Relaxed structures: Hf3Rh3Ni2B

One point defect at a time was put into Hf3Rh3Ni2B: Hf-on-Rh antisite; Ni-on-Hf antisite; Rh-on-Hf antisite. The perfect cell has 27 atoms. Its lattice was held, and the atoms relaxed.

A neutral Hf-on-Rh antisite in Hf3Rh3Ni2B (P-62m), 27-atom cell, relaxed in r2SCAN:
27
Lattice="-3.456 -5.986 -3.0711 -3.456 5.986 -3.0711 6.9121 0 -3.0711" pbc="T T T"
Rh 0.79 -1.414 -7.7
Rh -1.583 0 -7.673
Rh 0.79 1.414 -7.7
Hf -1.309 -2.545 -6.167
Hf -4.28 0 -6.183
B -0.012 0 -6.207
Hf -1.309 2.545 -6.167
Hf 2.029 -3.617 -6.147
Hf 2.567 0 -6.1
Hf 2.029 3.617 -6.147
Ni 3.481 -1.963 -4.722
Ni 3.481 1.963 -4.722
Ni -3.4 -1.956 -4.561
Rh 0.758 -1.397 -4.593
Hf -1.786 0 -4.564
Rh 0.758 1.397 -4.593
Ni -3.4 1.956 -4.561
Ni 0.053 -4.036 -4.547
Ni 0.053 4.036 -4.547
Hf 2.833 0 -3.092
B 6.867 0 -3.072
Hf -1.317 -2.524 -3.038
B 0.084 0 -3.005
Hf -1.317 2.524 -3.038
Rh -1.567 0 -1.555
Rh 0.808 -1.4 -1.526
Rh 0.808 1.4 -1.526

A neutral Hf-on-Rh antisite in Hf3Rh3Ni2B (P-62m), 27-atom cell, relaxed in PBEsol:
27
Lattice="-3.4349 -5.9493 -3.0631 -3.4349 5.9493 -3.0631 6.8697 0 -3.0631" pbc="T T T"
Rh 0.785 -1.406 -7.681
Rh -1.58 0 -7.655
Rh 0.785 1.406 -7.681
Hf -1.3 -2.516 -6.152
Hf -4.248 0 -6.169
B -0.013 0 -6.185
Hf -1.3 2.516 -6.152
Hf 2.015 -3.596 -6.132
Hf 2.55 0 -6.084
Hf 2.015 3.596 -6.132
Ni 3.46 -1.954 -4.712
Ni 3.46 1.954 -4.712
Rh 0.759 -1.391 -4.581
Hf -1.78 0 -4.551
Rh 0.759 1.391 -4.581
Ni 0.051 -4.008 -4.541
Ni -3.383 -1.951 -4.543
Ni -3.383 1.951 -4.543
Ni 0.051 4.008 -4.541
Hf 2.807 0 -3.085
B 6.83 0 -3.064
Hf -1.299 -2.499 -3.027
B 0.078 0 -2.999
Hf -1.299 2.499 -3.027
Rh 0.807 -1.393 -1.52
Rh -1.563 0 -1.545
Rh 0.807 1.393 -1.52

A neutral Hf-on-Rh antisite in Hf3Rh3Ni2B (P-62m), 27-atom cell, relaxed in r2SCAN+rVV10:
27
Lattice="-3.4457 -5.9681 -3.0605 -3.4457 5.9681 -3.0605 6.8914 0 -3.0605" pbc="T T T"
Rh 0.79 -1.412 -7.673
Rh 0.79 1.412 -7.673
Rh -1.581 0 -7.646
Hf -4.267 0 -6.162
B -0.01 0 -6.185
Hf 2.022 -3.604 -6.125
Hf -1.304 -2.536 -6.145
Hf 2.565 0 -6.079
Hf -1.304 2.536 -6.145
Hf 2.022 3.604 -6.125
Ni 3.471 -1.957 -4.706
Ni 3.471 1.957 -4.706
Rh 0.76 -1.395 -4.577
Hf -1.784 0 -4.555
Rh 0.76 1.395 -4.577
Ni 0.053 -4.023 -4.529
Ni -3.391 -1.952 -4.547
Ni -3.391 1.952 -4.547
Ni 0.053 4.023 -4.529
Hf 2.823 0 -3.08
B 6.847 0 -3.061
Hf -1.313 -2.511 -3.027
B 0.079 0 -2.998
Hf -1.313 2.511 -3.027
Rh 0.806 -1.398 -1.521
Rh -1.567 0 -1.548
Rh 0.806 1.398 -1.521

A neutral Ni-on-Hf antisite in Hf3Rh3Ni2B (P-62m), 27-atom cell, relaxed in r2SCAN:
27
Lattice="-3.456 -5.986 -3.0711 -3.456 5.986 -3.0711 6.9121 0 -3.0711" pbc="T T T"
B 0.001 0 -9.207
Rh 0.815 -1.397 -7.723
Rh -1.611 0 -7.669
Rh 0.815 1.397 -7.723
Hf 2.742 0 -6.272
B -0.001 0 -6.163
Hf 2.058 -3.575 -6.141
Hf -1.263 -2.474 -6.127
Ni -4.126 0 -6.139
Hf -1.263 2.474 -6.127
Hf 2.058 3.575 -6.141
Ni -3.469 -1.971 -4.794
Ni -3.469 1.971 -4.794
Ni 3.438 -1.945 -4.622
Rh 0.817 -1.386 -4.594
Rh -1.608 0 -4.646
Rh 0.817 1.386 -4.594
Ni 3.438 1.945 -4.622
Ni 0.008 -4.029 -4.401
Ni 0.008 4.029 -4.401
Hf -1.454 -2.319 -3.087
B -0.013 0 -3.061
Hf -1.454 2.319 -3.087
Hf 2.764 0 -2.938
Rh 0.791 -1.398 -1.502
Rh -1.631 0 -1.516
Rh 0.791 1.398 -1.502

A neutral Ni-on-Hf antisite in Hf3Rh3Ni2B (P-62m), 27-atom cell, relaxed in PBEsol:
27
Lattice="-3.4349 -5.9493 -3.0631 -3.4349 5.9493 -3.0631 6.8697 0 -3.0631" pbc="T T T"
B 0.005 0 -9.183
Rh 0.813 -1.392 -7.705
Rh 0.813 1.392 -7.705
Rh -1.604 0 -7.646
Hf 2.726 0 -6.258
Hf 2.046 -3.554 -6.124
Hf -1.253 -2.459 -6.11
Ni -4.115 0 -6.124
B 0.007 0 -6.15
Hf -1.253 2.459 -6.11
Hf 2.046 3.554 -6.124
Ni -3.45 -1.963 -4.786
Ni -3.45 1.963 -4.786
Ni 3.416 -1.93 -4.608
Rh 0.813 -1.378 -4.58
Rh -1.603 0 -4.643
Rh 0.813 1.378 -4.58
Ni 3.416 1.93 -4.608
Ni 0.009 -4 -4.387
Ni 0.009 4 -4.387
Hf -1.45 -2.299 -3.081
B -0.014 0 -3.05
Hf -1.45 2.299 -3.081
Hf 2.745 0 -2.926
Rh 0.79 -1.392 -1.497
Rh -1.621 0 -1.507
Rh 0.79 1.392 -1.497

A neutral Ni-on-Hf antisite in Hf3Rh3Ni2B (P-62m), 27-atom cell, relaxed in r2SCAN+rVV10:
27
Lattice="-3.4457 -5.9681 -3.0605 -3.4457 5.9681 -3.0605 6.8914 0 -3.0605" pbc="T T T"
B 0.002 0 -9.175
Rh 0.815 -1.396 -7.697
Rh 0.815 1.396 -7.697
Rh -1.609 0 -7.641
Hf 2.737 0 -6.249
Hf 2.051 -3.563 -6.12
Hf -1.261 -2.468 -6.106
Ni -4.116 0 -6.118
B 0.001 0 -6.143
Hf -1.261 2.468 -6.106
Hf 2.051 3.563 -6.12
Ni -3.46 -1.966 -4.778
Ni -3.46 1.966 -4.778
Ni 3.428 -1.94 -4.606
Rh 0.816 -1.384 -4.578
Rh -1.608 0 -4.632
Rh 0.816 1.384 -4.578
Ni 3.428 1.94 -4.606
Ni 0.008 -4.016 -4.386
Ni 0.008 4.016 -4.386
Hf -1.451 -2.314 -3.077
Hf -1.451 2.314 -3.077
B -0.012 0 -3.05
Hf 2.757 0 -2.929
Rh 0.792 -1.397 -1.497
Rh -1.629 0 -1.51
Rh 0.792 1.397 -1.497

A neutral Rh-on-Hf antisite in Hf3Rh3Ni2B (P-62m), 27-atom cell, relaxed in r2SCAN:
27
Lattice="-3.456 -5.986 -3.0711 -3.456 5.986 -3.0711 6.9121 0 -3.0711" pbc="T T T"
Rh 0.806 -1.403 -7.712
Rh -1.618 0 -7.671
Rh 0.806 1.403 -7.712
Hf 2.746 0 -6.268
B 0.008 0 -6.161
Hf 2.053 -3.578 -6.14
Hf -1.283 -2.467 -6.128
B -6.885 0 -6.139
Rh -4.126 0 -6.14
Hf -1.283 2.467 -6.128
Hf 2.053 3.578 -6.14
Ni -3.462 -2.003 -4.771
Ni -3.462 2.003 -4.771
Ni 3.439 -1.95 -4.618
Rh 0.814 -1.381 -4.601
Rh -1.612 0 -4.645
Rh 0.814 1.381 -4.601
Ni 3.439 1.95 -4.618
Ni 0.018 -3.99 -4.428
Ni 0.018 3.99 -4.428
Hf -1.452 -2.326 -3.085
B -0.004 0 -3.061
Hf -1.452 2.326 -3.085
Hf 2.764 0 -2.94
Rh 0.788 -1.398 -1.507
Rh -1.628 0 -1.516
Rh 0.788 1.398 -1.507

A neutral Rh-on-Hf antisite in Hf3Rh3Ni2B (P-62m), 27-atom cell, relaxed in PBEsol:
27
Lattice="-3.4349 -5.9493 -3.0631 -3.4349 5.9493 -3.0631 6.8697 0 -3.0631" pbc="T T T"
Rh 0.805 -1.396 -7.695
Rh 0.805 1.396 -7.695
Rh -1.613 0 -7.648
Hf 2.728 0 -6.253
Hf 2.042 -3.557 -6.123
Hf -1.276 -2.451 -6.112
B -6.84 0 -6.122
Rh -4.105 0 -6.125
B 0.011 0 -6.147
Hf -1.276 2.451 -6.112
Hf 2.042 3.557 -6.123
Ni -3.442 -1.994 -4.758
Ni -3.442 1.994 -4.758
Ni 3.417 -1.936 -4.604
Rh 0.809 -1.373 -4.588
Rh -1.608 0 -4.639
Rh 0.809 1.373 -4.588
Ni 3.417 1.936 -4.604
Ni 0.019 -3.961 -4.418
Ni 0.019 3.961 -4.418
Hf -1.445 -2.307 -3.078
B -0.006 0 -3.052
Hf -1.445 2.307 -3.078
Hf 2.745 0 -2.93
Rh 0.789 -1.391 -1.502
Rh -1.617 0 -1.508
Rh 0.789 1.391 -1.502

A neutral Rh-on-Hf antisite in Hf3Rh3Ni2B (P-62m), 27-atom cell, relaxed in r2SCAN+rVV10:
27
Lattice="-3.4457 -5.9681 -3.0605 -3.4457 5.9681 -3.0605 6.8914 0 -3.0605" pbc="T T T"
Rh 0.806 -1.402 -7.686
Rh 0.806 1.402 -7.686
Rh -1.616 0 -7.643
Hf 2.74 0 -6.245
Hf 2.047 -3.566 -6.119
Hf -1.281 -2.46 -6.107
B -6.865 0 -6.117
Rh -4.114 0 -6.119
B 0.009 0 -6.14
Hf -1.281 2.46 -6.107
Hf 2.047 3.566 -6.119
Ni -3.452 -1.997 -4.754
Ni -3.452 1.997 -4.754
Ni 3.429 -1.944 -4.602
Rh 0.813 -1.379 -4.584
Rh -1.611 0 -4.63
Rh 0.813 1.379 -4.584
Ni 3.429 1.944 -4.602
Ni 0.018 -3.978 -4.414
Ni 0.018 3.978 -4.414
Hf -1.449 -2.32 -3.075
B -0.005 0 -3.051
Hf -1.449 2.32 -3.075
Hf 2.757 0 -2.931
Rh 0.789 -1.396 -1.502
Rh -1.625 0 -1.511
Rh 0.789 1.396 -1.502
